Relaxed structures: P213 RhSi(100) on Fm-3m SrS(100)

4 cells of RhSi(100) on 5 of SrS(100), with [001] along [01-3]; the film is strained by +1.8% and +1.8% in the plane and −1.6% along its normal. The learned potential PET-MAD placed the film on the substrate, for up to three pairs of terminations. DFT then relaxed up to 6 Å on each side of the interface, with the rest of the substrate held and the rest of the film rigid, and the same atoms of each slab alone.

The interface (40 Rh, 30 S, 40 Si and 30 Sr atoms), relaxed in r2SCAN+rVV10:
140
Lattice="4.2603 8.5205 0 -8.5205 4.2603 0 0 0 40.96" pbc="T T F"
Sr -2.126 2.133 6.803
S -8.517 4.264 6.757
S -4.257 4.264 6.757
S 0.004 4.264 6.757
Sr -6.387 6.393 6.803
Sr -2.126 6.393 6.803
Sr 2.134 6.393 6.803
S -4.257 8.524 6.757
S 0.004 8.524 6.757
Sr -2.126 10.653 6.803
Sr -8.516 4.264 9.745
Sr -4.255 4.264 9.745
Sr 0.005 4.264 9.745
Sr -4.255 8.524 9.745
Sr 0.005 8.524 9.745
S -2.127 2.134 9.761
S -6.387 6.395 9.761
S -2.127 6.395 9.761
S 2.133 6.395 9.761
S -2.127 10.655 9.761
S 0 0 12.767
Sr -2.13 2.13 12.767
S -4.26 4.26 12.767
S 0 4.26 12.767
Sr -6.39 6.39 12.767
Sr -2.13 6.39 12.767
Sr 2.13 6.39 12.767
S -4.26 8.521 12.767
S 0 8.521 12.767
Sr -2.13 10.651 12.767
Sr 0 0 15.78
S -2.13 2.13 15.78
Sr -4.26 4.26 15.78
Sr 0 4.26 15.78
S -6.39 6.39 15.78
S -2.13 6.39 15.78
S 2.13 6.39 15.78
Sr -4.26 8.521 15.78
Sr 0 8.521 15.78
S -2.13 10.651 15.78
Sr -2.164 6.386 18.739
S -0.012 8.557 18.729
S 0.013 0.027 18.819
Sr -2.099 2.15 18.803
S -4.307 4.241 18.778
S 0.027 4.277 18.769
Sr -6.405 6.399 18.782
Sr 2.127 6.433 18.783
S -4.313 8.525 18.792
Sr -2.183 10.645 18.787
S -2.222 6.362 21.61
Sr -0.135 8.507 21.638
Sr -4.205 4.111 21.741
S -1.969 2.224 21.806
Sr -0.018 4.461 21.767
S 2.038 6.558 21.767
Sr -4.332 8.512 21.818
S -2.245 10.573 21.807
Sr -0.02 0.065 21.904
S -6.355 6.412 22.007
Si -6.96 6.856 24.3
Rh -2.791 9.524 24.348
Rh -0.885 2.904 24.355
Rh 1.418 7.173 24.355
Si -2.589 4.843 24.525
Rh -5.017 5.15 24.498
Si -0.386 9.061 24.618
Si -4.725 11.144 24.593
Si 0.33 5.009 25.066
Si -3.875 7.282 25.145
Si 2.417 9.293 25.108
Si -6.043 3.042 25.172
Rh -5.687 8.971 25.212
Rh -3.609 2.653 25.296
Rh -7.868 4.768 25.252
Rh -1.438 6.927 25.268
Si -0.014 2.506 26.607
Si 2.134 6.728 26.644
Si -2.125 8.893 26.646
Rh -1.687 4.365 26.672
Si -4.255 4.646 26.678
Rh -6.016 6.537 26.652
Rh 0.477 8.589 26.717
Rh -3.822 10.734 26.704
Si -2.77 2.197 27.5
Si -7.051 4.355 27.497
Rh 1.071 4.591 27.497
Si -0.656 6.454 27.498
Rh -3.205 6.728 27.516
Si -4.928 8.576 27.488
Rh 3.202 8.829 27.537
Rh -1.083 10.991 27.537
Rh -0.787 2.863 28.937
Rh -5.057 5 28.937
Rh -2.92 9.237 28.946
Si -2.52 4.73 28.955
Si -6.792 6.858 28.952
Rh 1.342 7.097 28.953
Si -0.4 8.987 28.963
Si -4.661 11.113 28.968
Rh -3.56 2.628 29.806
Rh -7.82 4.758 29.806
Si 0.279 5.022 29.783
Rh -1.43 6.888 29.806
Si -3.982 7.152 29.783
Rh -5.69 9.018 29.806
Si 2.409 9.282 29.783
Si -1.851 11.412 29.783
Rh -1.717 4.355 31.216
Rh -5.978 6.486 31.216
Rh 0.413 8.616 31.216
Rh -3.847 10.746 31.216
Si 0.034 2.488 31.251
Si -4.226 4.618 31.251
Si 2.164 6.748 31.251
Si -2.096 8.878 31.251
Rh 1.052 4.599 32.028
Rh -3.209 6.73 32.028
Rh 3.182 8.86 32.028
Rh -1.079 10.99 32.028
Si -2.769 2.185 32.081
Si -7.029 4.315 32.081
Si -0.639 6.445 32.081
Si -4.899 8.575 32.081
Rh -0.751 2.888 33.491
Rh -5.011 5.018 33.491
Rh 1.379 7.148 33.491
Rh -2.881 9.278 33.491
Si -2.505 4.67 33.619
Si -6.765 6.801 33.619
Si -0.374 8.931 33.619
Si -4.635 11.061 33.619
Rh -3.613 2.54 34.234
Rh -7.873 4.67 34.234
Rh -1.483 6.801 34.234
Rh -5.743 8.931 34.234
Si 0.216 5.066 34.254
Si -4.044 7.197 34.254
Si 2.346 9.327 34.254
Si -1.914 11.457 34.254

The strained slab of P213 RhSi(100) alone (40 Rh and 40 Si atoms), relaxed in r2SCAN+rVV10:
80
Lattice="4.2603 8.5205 0 -8.5205 4.2603 0 0 0 23.04" pbc="T T F"
Rh -0.776 2.968 6.636
Rh -5.037 5.099 6.636
Rh 1.354 7.229 6.636
Rh -2.906 9.359 6.636
Si -2.647 4.782 6.67
Si -6.908 6.912 6.67
Si -0.517 9.042 6.67
Si -4.778 11.172 6.67
Si 0.315 5.087 7.243
Si -3.945 7.217 7.243
Si 2.446 9.347 7.243
Si -1.815 11.478 7.243
Rh -3.603 2.618 7.379
Rh -7.864 4.748 7.379
Rh -1.473 6.878 7.379
Rh -5.734 9.008 7.379
Si -0.001 2.509 8.815
Rh -1.731 4.402 8.843
Si -4.261 4.639 8.815
Rh -5.991 6.533 8.843
Si 2.129 6.769 8.815
Rh 0.4 8.663 8.843
Si -2.131 8.9 8.815
Rh -3.861 10.793 8.843
Si -2.804 2.227 9.631
Si -7.064 4.357 9.631
Si -0.674 6.487 9.631
Si -4.934 8.617 9.631
Rh 1.049 4.615 9.666
Rh -3.212 6.746 9.666
Rh 3.179 8.876 9.666
Rh -1.081 11.006 9.666
Rh -0.812 2.881 11.089
Si -2.549 4.756 11.112
Rh -5.072 5.012 11.089
Si -6.809 6.886 11.112
Rh 1.318 7.142 11.089
Si -0.419 9.017 11.112
Rh -2.942 9.272 11.089
Si -4.679 11.147 11.112
Si 0.258 5.049 11.928
Si -4.003 7.179 11.928
Si 2.388 9.309 11.928
Si -1.872 11.44 11.928
Rh -3.581 2.655 11.952
Rh -7.841 4.785 11.952
Rh -1.451 6.915 11.952
Rh -5.711 9.046 11.952
Si 0.013 2.515 13.396
Rh -1.738 4.383 13.361
Si -4.247 4.645 13.396
Rh -5.999 6.513 13.361
Si 2.143 6.776 13.396
Rh 0.392 8.643 13.361
Si -2.117 8.906 13.396
Rh -3.868 10.773 13.361
Si -2.79 2.212 14.226
Si -7.051 4.342 14.226
Rh 1.031 4.627 14.173
Si -0.66 6.472 14.226
Rh -3.23 6.757 14.173
Si -4.92 8.602 14.226
Rh 3.161 8.887 14.173
Rh -1.1 11.017 14.173
Rh -0.772 2.915 15.636
Rh -5.032 5.045 15.636
Rh 1.358 7.175 15.636
Rh -2.902 9.305 15.636
Si -2.526 4.698 15.764
Si -6.786 6.828 15.764
Si -0.395 8.958 15.764
Si -4.656 11.088 15.764
Rh -3.634 2.568 16.38
Rh -7.894 4.698 16.38
Si 0.195 5.094 16.4
Rh -1.504 6.828 16.38
Si -4.065 7.224 16.4
Rh -5.764 8.958 16.38
Si 2.325 9.354 16.4
Si -1.935 11.484 16.4
